Relaxed structures: P4/nmm SnO(001) on Pm-3m LaAlO3(100)

4 cells of SnO(001) on 4 of LaAlO3(100), with [010] along [010]; the film is strained by −0.6% and −0.6% in the plane and +0.8% along its normal. The learned potential PET-MAD placed the film on the substrate, for up to three pairs of terminations. DFT then relaxed up to 6 Å on each side of the interface, with the rest of the substrate held and the rest of the film rigid, and the same atoms of each slab alone.

The strained slab of P4/nmm SnO(001) alone (40 O and 40 Sn atoms), relaxed in r2SCAN+rVV10:
80
Lattice="7.5497 0 0 0 7.5497 0 0 0 35.84" pbc="T T F"
Sn 0.26 1.77 7.074
Sn 4.035 1.77 7.074
Sn 0.26 5.545 7.074
Sn 4.035 5.545 7.074
O 2.147 1.771 8.239
O 5.922 1.771 8.239
O 0.26 3.658 8.239
O 4.035 3.658 8.239
O 2.147 5.545 8.239
O 5.922 5.545 8.239
O 0.26 7.433 8.239
O 4.035 7.433 8.239
Sn 2.147 3.658 9.398
Sn 5.922 3.658 9.398
Sn 2.147 7.433 9.398
Sn 5.922 7.433 9.398
Sn 0.265 1.768 11.954
Sn 4.039 1.768 11.954
Sn 0.265 5.543 11.954
Sn 4.039 5.543 11.954
O 2.152 1.769 13.114
O 5.927 1.769 13.114
O 0.265 3.655 13.113
O 4.039 3.655 13.113
O 2.152 5.544 13.114
O 5.927 5.544 13.114
O 0.265 7.429 13.113
O 4.039 7.429 13.113
Sn 2.152 3.656 14.273
Sn 5.927 3.656 14.273
Sn 2.152 7.431 14.273
Sn 5.927 7.431 14.273
Sn 0.265 1.768 16.761
Sn 4.039 1.768 16.761
Sn 0.265 5.543 16.761
Sn 4.039 5.543 16.761
O 2.152 1.769 17.921
O 5.927 1.769 17.921
O 0.265 3.655 17.921
O 4.039 3.655 17.921
O 2.152 5.544 17.921
O 5.927 5.544 17.921
O 0.265 7.429 17.921
O 4.039 7.429 17.921
Sn 2.152 3.656 19.08
Sn 5.927 3.656 19.08
Sn 2.152 7.431 19.08
Sn 5.927 7.431 19.08
Sn 0.265 1.768 21.569
Sn 4.039 1.768 21.569
Sn 0.265 5.543 21.569
Sn 4.039 5.543 21.569
O 2.152 1.769 22.728
O 5.927 1.769 22.728
O 0.265 3.655 22.728
O 4.039 3.655 22.728
O 2.152 5.544 22.728
O 5.927 5.544 22.728
O 0.265 7.429 22.728
O 4.039 7.429 22.728
Sn 2.152 3.656 23.887
Sn 5.927 3.656 23.887
Sn 2.152 7.431 23.887
Sn 5.927 7.431 23.887
Sn 0.26 1.772 26.475
Sn 4.035 1.772 26.475
Sn 0.26 5.547 26.475
Sn 4.035 5.547 26.475
O 2.146 1.772 27.635
O 5.921 1.772 27.635
O 0.259 3.66 27.635
O 4.033 3.66 27.635
O 2.146 5.547 27.635
O 5.921 5.547 27.635
O 0.259 7.434 27.635
O 4.033 7.434 27.635
Sn 2.147 3.659 28.805
Sn 5.922 3.659 28.805
Sn 2.147 7.434 28.805
Sn 5.922 7.434 28.805

The interface (20 Al, 20 La, 100 O and 40 Sn atoms), relaxed in r2SCAN+rVV10:
180
Lattice="7.5497 0 0 0 7.5497 0 0 0 57.6" pbc="T T F"
O 5.663 3.775 7.279
O 1.887 1.883 8.585
La 3.934 3.773 8.573
La 7.397 3.777 8.571
O 1.878 5.673 8.586
O 5.656 1.515 8.734
O 5.662 6.032 8.735
La 3.807 -0.001 8.853
La 7.521 7.549 8.853
O 5.663 3.773 10.365
Al 1.887 1.929 10.516
Al 1.886 5.62 10.517
O 1.889 0 10.551
O 0 1.873 10.566
O 3.774 1.874 10.569
Al 5.662 1.863 10.595
O 0 5.674 10.571
O 3.774 5.673 10.567
Al 5.662 5.685 10.595
O 1.887 3.775 10.651
O 5.662 7.548 10.857
La 0.033 0.003 12.489
La 3.739 0.002 12.488
O 1.886 1.855 12.465
O 5.664 2.01 12.467
La 0.015 3.777 12.458
La 3.756 3.777 12.457
O 5.661 5.537 12.466
O 1.888 5.694 12.465
O 1.887 0 14.354
O 5.662 0 14.354
O 0 1.887 14.354
Al 1.887 1.887 14.354
O 3.775 1.887 14.354
Al 5.662 1.887 14.354
O 1.887 3.775 14.354
O 5.662 3.775 14.354
O 0 5.662 14.354
Al 1.887 5.662 14.354
O 3.775 5.662 14.354
Al 5.662 5.662 14.354
La 0 0 16.241
La 3.775 0 16.241
O 1.887 1.887 16.241
O 5.662 1.887 16.241
La 0 3.775 16.241
La 3.775 3.775 16.241
O 1.887 5.662 16.241
O 5.662 5.662 16.241
O 1.887 0 18.128
O 5.662 0 18.128
O 0 1.887 18.128
Al 1.887 1.887 18.128
O 3.775 1.887 18.128
Al 5.662 1.887 18.128
O 1.887 3.775 18.128
O 5.662 3.775 18.128
O 0 5.662 18.128
Al 1.887 5.662 18.128
O 3.775 5.662 18.128
Al 5.662 5.662 18.128
La 0 0 20.016
La 3.775 0 20.016
O 1.887 1.887 20.016
O 5.662 1.887 20.016
La 0 3.775 20.016
La 3.775 3.775 20.016
O 1.887 5.662 20.016
O 5.662 5.662 20.016
O 5.662 3.775 21.78
O 1.887 0 21.872
O 0.003 1.872 21.909
Al 1.887 1.878 21.888
O 3.771 1.871 21.909
Al 5.662 1.915 21.91
O 1.888 3.775 21.937
Al 5.662 5.635 21.91
O 0.003 5.678 21.909
Al 1.887 5.672 21.888
O 3.771 5.678 21.909
O 5.662 0 22.034
La 0.069 0.001 23.817
La 3.706 0.001 23.817
O 1.887 1.826 23.793
O 5.662 2.135 23.808
La 0.061 3.775 23.814
La 3.713 3.775 23.814
O 5.662 5.414 23.808
O 1.887 5.723 23.793
O 5.662 0 25.42
Al 5.662 1.717 25.569
Al 1.887 1.919 25.648
O 1.887 3.775 25.556
Al 1.888 5.631 25.648
Al 5.662 5.833 25.569
O 1.887 0 25.668
O 3.877 2.022 25.685
O 7.446 2.022 25.685
O 3.877 5.528 25.685
O 7.447 5.527 25.686
Sn 1.884 1.895 28.576
Sn 5.659 1.896 28.581
Sn 1.883 5.657 28.575
Sn 5.658 5.651 28.581
O 1.882 0.001 29.722
O 3.776 1.89 29.73
O 7.542 1.89 29.73
O 1.885 3.777 29.744
O 5.659 3.773 29.739
O 3.774 5.659 29.73
O 7.542 5.662 29.73
O 5.658 7.548 29.718
Sn 3.77 0 30.879
Sn 7.545 0.001 30.88
Sn 0 3.776 30.891
Sn 3.769 3.775 30.892
Sn 1.883 1.888 33.395
Sn 5.657 1.888 33.395
Sn 1.883 5.663 33.395
Sn 5.657 5.663 33.395
O 1.883 0 34.554
O 5.657 0 34.554
O 3.77 1.889 34.555
O 7.545 1.889 34.555
O 1.883 3.775 34.554
O 5.657 3.775 34.554
O 3.77 5.664 34.555
O 7.545 5.664 34.555
Sn 3.77 0.001 35.714
Sn 7.545 0.001 35.714
Sn 3.77 3.776 35.714
Sn 7.545 3.776 35.714
Sn 1.883 1.888 38.203
Sn 5.657 1.888 38.203
Sn 1.883 5.663 38.203
Sn 5.657 5.663 38.203
O 1.883 0 39.362
O 5.657 0 39.362
O 3.77 1.889 39.362
O 7.545 1.889 39.362
O 1.883 3.775 39.362
O 5.657 3.775 39.362
O 3.77 5.664 39.362
O 7.545 5.664 39.362
Sn 3.77 0.001 40.521
Sn 7.545 0.001 40.521
Sn 3.77 3.776 40.521
Sn 7.545 3.776 40.521
Sn 1.883 1.888 43.01
Sn 5.657 1.888 43.01
Sn 1.883 5.663 43.01
Sn 5.657 5.663 43.01
O 1.883 0 44.169
O 5.657 0 44.169
O 3.77 1.889 44.169
O 7.545 1.889 44.169
O 1.883 3.775 44.169
O 5.657 3.775 44.169
O 3.77 5.664 44.169
O 7.545 5.664 44.169
Sn 3.77 0.001 45.329
Sn 7.545 0.001 45.329
Sn 3.77 3.776 45.329
Sn 7.545 3.776 45.329
Sn 1.878 1.892 47.916
Sn 5.653 1.892 47.916
Sn 1.878 5.667 47.916
Sn 5.653 5.667 47.916
O 1.876 0.005 49.076
O 5.651 0.005 49.076
O 3.764 1.893 49.076
O 7.539 1.893 49.076
O 1.876 3.78 49.076
O 5.651 3.78 49.076
O 3.764 5.668 49.076
O 7.539 5.668 49.076
Sn 3.765 0.004 50.246
Sn 7.54 0.004 50.246
Sn 3.765 3.779 50.246
Sn 7.54 3.779 50.246

The interface (20 Al, 20 La, 100 O and 40 Sn atoms), relaxed in r2SCAN+rVV10:
180
Lattice="7.5497 0 0 0 7.5497 0 0 0 57.6" pbc="T T F"
O 5.934 1.886 6.94
O 5.935 5.662 6.94
La 7.214 0.001 7.15
La 7.213 3.775 7.15
O 1.81 0 8.631
O 1.813 3.774 8.632
O 0.097 1.887 8.786
Al 5.506 1.888 8.783
O 0.097 5.66 8.785
Al 5.505 5.664 8.783
O 5.719 0 8.924
O 5.716 3.775 8.923
Al 1.943 1.887 8.969
O 3.734 1.888 9.025
Al 1.943 5.662 8.969
O 3.733 5.665 9.023
La 3.81 0.002 10.714
La 7.515 0.005 10.748
O 5.708 1.887 10.736
La 3.811 3.779 10.713
La 7.513 3.778 10.748
O 5.706 5.66 10.736
O 1.842 1.884 10.77
O 1.843 5.661 10.77
O 1.887 0 12.634
O 5.662 0 12.634
O 0 1.887 12.634
Al 1.887 1.887 12.634
O 3.775 1.887 12.634
Al 5.662 1.887 12.634
O 1.887 3.775 12.634
O 5.662 3.775 12.634
O 0 5.662 12.634
Al 1.887 5.662 12.634
O 3.775 5.662 12.634
Al 5.662 5.662 12.634
La 0 0 14.522
La 3.775 0 14.522
O 1.887 1.887 14.522
O 5.662 1.887 14.522
La 0 3.775 14.522
La 3.775 3.775 14.522
O 1.887 5.662 14.522
O 5.662 5.662 14.522
O 1.887 0 16.409
O 5.662 0 16.409
O 0 1.887 16.409
Al 1.887 1.887 16.409
O 3.775 1.887 16.409
Al 5.662 1.887 16.409
O 1.887 3.775 16.409
O 5.662 3.775 16.409
O 0 5.662 16.409
Al 1.887 5.662 16.409
O 3.775 5.662 16.409
Al 5.662 5.662 16.409
La 0 0 18.297
La 3.775 0 18.297
O 1.887 1.887 18.297
O 5.662 1.887 18.297
La 0 3.775 18.297
La 3.775 3.775 18.297
O 1.887 5.662 18.297
O 5.662 5.662 18.297
O 1.89 0 20.203
O 5.657 0 20.18
O 0.005 1.883 20.195
Al 1.883 1.887 20.19
O 3.768 1.892 20.169
Al 5.666 1.887 20.177
O 1.882 3.775 20.203
O 5.666 3.775 20.181
O 0.005 5.667 20.195
Al 1.883 5.662 20.19
O 3.768 5.658 20.169
Al 5.666 5.662 20.177
La 0.039 0 22.119
La 3.737 0 22.054
O 1.93 1.887 22.103
O 5.622 1.887 22.052
La 0.039 3.775 22.119
La 3.736 3.775 22.053
O 1.93 5.663 22.103
O 5.622 5.662 22.052
Al 5.714 1.887 23.848
O 7.503 1.888 23.839
Al 5.714 5.662 23.848
O 7.503 5.662 23.839
O 1.932 0 23.915
O 1.933 3.775 23.915
O 3.867 1.887 24.031
O 3.867 5.663 24.031
Al 1.734 1.888 24.069
Al 1.734 5.662 24.069
O 5.573 0 24.166
O 5.572 3.775 24.165
La 3.517 0 25.643
La 3.517 3.775 25.643
O 2.196 1.889 25.931
O 2.196 5.663 25.93
Sn 1.126 0.041 28.796
Sn 1.126 3.816 28.796
Sn 4.913 0.042 28.958
Sn 4.913 3.817 28.958
O 3.024 0.041 30.042
O 6.773 0.042 30.044
O 1.124 1.927 30.018
O 3.024 3.816 30.042
O 6.773 3.816 30.044
O 1.125 5.702 30.018
O 4.907 1.928 30.062
O 4.907 5.703 30.062
Sn 2.978 1.929 31.193
Sn 6.826 1.929 31.2
Sn 2.978 5.704 31.194
Sn 6.826 5.704 31.199
Sn 1.126 0.042 33.709
Sn 4.901 0.042 33.709
Sn 1.126 3.817 33.709
Sn 4.901 3.817 33.709
O 3.013 0.043 34.869
O 6.788 0.043 34.869
O 1.126 1.929 34.868
O 4.901 1.929 34.868
O 3.013 3.818 34.869
O 6.788 3.818 34.869
O 1.126 5.704 34.868
O 4.901 5.704 34.868
Sn 3.013 1.93 36.028
Sn 6.788 1.93 36.028
Sn 3.013 5.705 36.028
Sn 6.788 5.705 36.028
Sn 1.126 0.042 38.516
Sn 4.901 0.042 38.516
Sn 1.126 3.817 38.516
Sn 4.901 3.817 38.516
O 3.013 0.043 39.676
O 6.788 0.043 39.676
O 1.126 1.929 39.676
O 4.901 1.929 39.676
O 3.013 3.818 39.676
O 6.788 3.818 39.676
O 1.126 5.704 39.676
O 4.901 5.704 39.676
Sn 3.013 1.93 40.835
Sn 6.788 1.93 40.835
Sn 3.013 5.705 40.835
Sn 6.788 5.705 40.835
Sn 1.126 0.042 43.324
Sn 4.901 0.042 43.324
Sn 1.126 3.817 43.324
Sn 4.901 3.817 43.324
O 3.013 0.043 44.483
O 6.788 0.043 44.483
O 1.126 1.929 44.483
O 4.901 1.929 44.483
O 3.013 3.818 44.483
O 6.788 3.818 44.483
O 1.126 5.704 44.483
O 4.901 5.704 44.483
Sn 3.013 1.93 45.642
Sn 6.788 1.93 45.642
Sn 3.013 5.705 45.642
Sn 6.788 5.705 45.642
Sn 1.121 0.046 48.23
Sn 4.896 0.046 48.23
Sn 1.121 3.821 48.23
Sn 4.896 3.821 48.23
O 3.007 0.047 49.39
O 6.782 0.047 49.39
O 1.119 1.934 49.39
O 4.894 1.934 49.39
O 3.007 3.822 49.39
O 6.782 3.822 49.39
O 1.119 5.709 49.39
O 4.894 5.709 49.39
Sn 3.008 1.933 50.56
Sn 6.783 1.933 50.56
Sn 3.008 5.708 50.56
Sn 6.783 5.708 50.56
